Relaxed crystal structures

TaS3 (P21/m), relaxed in r2SCAN+rVV10:
{"group": "P2_1/m", "cell": {"a": 4.934, "b": 3.342, "c": 8.843, "beta": 97.86}, "sites": [["Ta", "2e", 0.2913, 0.25, 0.6686], ["S", "2e", 0.7613, 0.25, 0.5462], ["S", "2e", 0.4243, 0.25, 0.1729], ["S", "2e", 0.9149, 0.25, 0.1723]]}

HfS3 (P21/m), no spin, relaxed in r2SCAN+rVV10:
{"group": "P2_1/m", "cell": {"a": 5.104, "b": 3.596, "c": 8.987, "beta": 97.43}, "sites": [["Hf", "2e", 0.285, 0.25, 0.6547], ["S", "2e", 0.7623, 0.25, 0.5533], ["S", "2e", 0.4698, 0.25, 0.1724], ["S", "2e", 0.8768, 0.25, 0.1699]]}

Ta4S9 (R3m), relaxed in r2SCAN+rVV10:
{"group": "R3m", "cell": {"a": 6.676, "c": 22.865}, "sites": [["Ta", "9b", 0.1774, 0.8226, 0], ["Ta", "3a", 0, 0, 0.6683], ["S", "3a", 0, 0, 0.0625], ["S", "9b", 0.5008, 0.4992, 0.0699], ["S", "3a", 0, 0, 0.9383], ["S", "9b", 0.5029, 0.4971, 0.932], ["S", "3a", 0, 0, 0.1478]]}

Ta16S33 (R3m), relaxed in r2SCAN+rVV10:
{"group": "R3m", "cell": {"a": 13.319, "c": 19.524}, "sites": [["Ta", "3a", 0, 0, 0.343], ["Ta", "9b", 0.0905, 0.9095, 0.9917], ["Ta", "9b", 0.586, 0.414, 0.0042], ["Ta", "9b", 0.8319, 0.1681, 1.0006], ["Ta", "18c", 0.0838, 0.4158, 0.0044], ["S", "3a", 0, 0, 0.0573], ["S", "9b", 0.2489, 0.7511, 0.0867], ["S", "9b", 0.5002, 0.4998, 0.0833], ["S", "9b", 0.7517, 0.2483, 0.0839], ["S", "18c", 0.2453, 0.0007, 0.0793], ["S", "3a", 0, 0, 0.9177], ["S", "9b", 0.2499, 0.7501, 0.9282], ["S", "9b", 0.5004, 0.4996, 0.926], ["S", "9b", 0.7488, 0.2512, 0.9225], ["S", "18c", 0.2581, 0.0039, 0.9184], ["S", "3a", 0, 0, 0.1562]]}

Ta13S27 (R3), relaxed in r2SCAN+rVV10:
{"group": "R3", "cell": {"a": 12.016, "c": 19.946}, "sites": [["Ta", "3a", 0, 0, 0.3419], ["Ta", "9b", 0.1938, 0.0555, 0.9943], ["Ta", "9b", 0.2555, 0.3577, 0.0027], ["Ta", "9b", 0.0201, 0.4301, 0.0036], ["Ta", "9b", 0.4844, 0.2757, 0.0009], ["S", "3a", 0, 0, 0.06], ["S", "9b", 0.0755, 0.3039, 0.0794], ["S", "9b", 0.3056, 0.2276, 0.0784], ["S", "9b", 0.386, 0.536, 0.0829], ["S", "9b", 0.6136, 0.4573, 0.0804], ["S", "3a", 0, 0, 0.9222], ["S", "9b", 0.0822, 0.3149, 0.9213], ["S", "9b", 0.3113, 0.2373, 0.9204], ["S", "9b", 0.3866, 0.539, 0.9299], ["S", "9b", 0.613, 0.4594, 0.9232], ["S", "3a", 0, 0, 0.1568]]}

Ta14S29 (P1), relaxed in r2SCAN+rVV10:
{"group": "P1", "cell": {"a": 12.028, "b": 11.555, "c": 9.306, "alpha": 63.57, "beta": 116.78, "gamma": 76.15}, "sites": [["Ta", "1a", 0.143, 0.048, 0], ["Ta", "1a", 0.4258, 0.9733, 0.0084], ["Ta", "1a", 0.7131, 0.8958, 0.0124], ["Ta", "1a", 0.0061, 0.8166, 0.0184], ["Ta", "1a", 0.2766, 0.7656, 0.0147], ["Ta", "1a", 0.5824, 0.6874, 0.0179], ["Ta", "1a", 0.8593, 0.6156, 0.0173], ["Ta", "1a", 0.1405, 0.5448, 0.0157], ["Ta", "1a", 0.4346, 0.4462, 0.026], ["Ta", "1a", 0.7125, 0.3997, 0.0098], ["Ta", "1a", -0.0086, 0.3369, -0.001], ["Ta", "1a", 0.2898, 0.2577, 0.0013], ["Ta", "1a", 0.5647, 0.1867, 0.0113], ["Ta", "1a", 0.84, 0.1279, 0.0006], ["S", "1a", 0.0961, 0.8985, 0.238], ["S", "1a", 0.3959, 0.8118, 0.2549], ["S", "1a", 0.6808, 0.7376, 0.2586], ["S", "1a", 0.9701, 0.6652, 0.2606], ["S", "1a", 0.2593, 0.5885, 0.2641], ["S", "1a", 0.5299, 0.5289, 0.2372], ["S", "1a", 0.8268, 0.4474, 0.2573], ["S", "1a", 0.1086, 0.3778, 0.2532], ["S", "1a", 0.3908, 0.3048, 0.2568], ["S", "1a", 0.6896, 0.2302, 0.2621], ["S", "1a", 0.9648, 0.1708, 0.2472], ["S", "1a", 0.2449, 0.1107, 0.2326], ["S", "1a", 0.5392, 0.0202, 0.256], ["S", "1a", 0.8209, 0.9535, 0.2498], ["S", "1a", 0.8915, 0.1039, 0.783], ["S", "1a", 0.1718, 0.0416, 0.7602], ["S", "1a", 0.4571, 0.9679, 0.7658], ["S", "1a", 0.7485, 0.8965, 0.772], ["S", "1a", 0.0307, 0.8256, 0.768], ["S", "1a", 0.3335, 0.7258, 0.8034], ["S", "1a", 0.6098, 0.6779, 0.7743], ["S", "1a", 0.8867, 0.6148, 0.7676], ["S", "1a", 0.1714, 0.541, 0.7707], ["S", "1a", 0.4602, 0.4659, 0.7702], ["S", "1a", 0.7376, 0.4045, 0.7564], ["S", "1a", 0.0267, 0.3306, 0.7596], ["S", "1a", 0.3141, 0.2552, 0.7575], ["S", "1a", 0.5972, 0.1803, 0.7667], ["S", "1a", 0.2755, 0.8475, 0.5113]]}

Ta14S29 (P1), relaxed in r2SCAN+rVV10:
{"group": "P1", "cell": {"a": 12.003, "b": 11.557, "c": 9.454, "alpha": 60.22, "beta": 114.74, "gamma": 76.21}, "sites": [["Ta", "1a", 0.143, 0.048, 0], ["Ta", "1a", 0.4229, 0.9874, -0.0106], ["Ta", "1a", 0.714, 0.9131, -0.0105], ["Ta", "1a", -0.0075, 0.8343, -0.0145], ["Ta", "1a", 0.2777, 0.7655, -0.0055], ["Ta", "1a", 0.5693, 0.6932, -0.0038], ["Ta", "1a", 0.8563, 0.6257, -0.0116], ["Ta", "1a", 0.1342, 0.5561, -0.0109], ["Ta", "1a", 0.4268, 0.4787, -0.005], ["Ta", "1a", 0.7091, 0.4065, -0.0096], ["Ta", "1a", -0.0107, 0.342, -0.0152], ["Ta", "1a", 0.2846, 0.2648, -0.0129], ["Ta", "1a", 0.5712, 0.1964, -0.0098], ["Ta", "1a", 0.8432, 0.1317, -0.0162], ["S", "1a", 0.088, 0.8747, 0.233], ["S", "1a", 0.4062, 0.7961, 0.2335], ["S", "1a", 0.6786, 0.7381, 0.2336], ["S", "1a", 0.9612, 0.6617, 0.2359], ["S", "1a", 0.2481, 0.5906, 0.2389], ["S", "1a", 0.5358, 0.5182, 0.2401], ["S", "1a", 0.8199, 0.4499, 0.2333], ["S", "1a", 0.1044, 0.378, 0.235], ["S", "1a", 0.3887, 0.3096, 0.2323], ["S", "1a", 0.6782, 0.2339, 0.2396], ["S", "1a", 0.9622, 0.1645, 0.2342], ["S", "1a", 0.2445, 0.1159, 0.2279], ["S", "1a", 0.5373, 0.0222, 0.2372], ["S", "1a", 0.8193, 0.9493, 0.238], ["S", "1a", 0.8896, 0.1296, 0.7511], ["S", "1a", 0.1723, 0.0596, 0.7502], ["S", "1a", 0.4587, 0.9876, 0.7483], ["S", "1a", 0.7387, 0.9205, 0.739], ["S", "1a", 0.0267, 0.8503, 0.7397], ["S", "1a", 0.3163, 0.7739, 0.754], ["S", "1a", 0.6016, 0.7018, 0.7493], ["S", "1a", 0.8846, 0.6341, 0.7391], ["S", "1a", 0.1712, 0.561, 0.7463], ["S", "1a", 0.4562, 0.4882, 0.7471], ["S", "1a", 0.7388, 0.4219, 0.7373], ["S", "1a", 0.0303, 0.3423, 0.7474], ["S", "1a", 0.3127, 0.2789, 0.7376], ["S", "1a", 0.5951, 0.2072, 0.7374], ["S", "1a", 0.2926, 0.8373, 0.396]]}
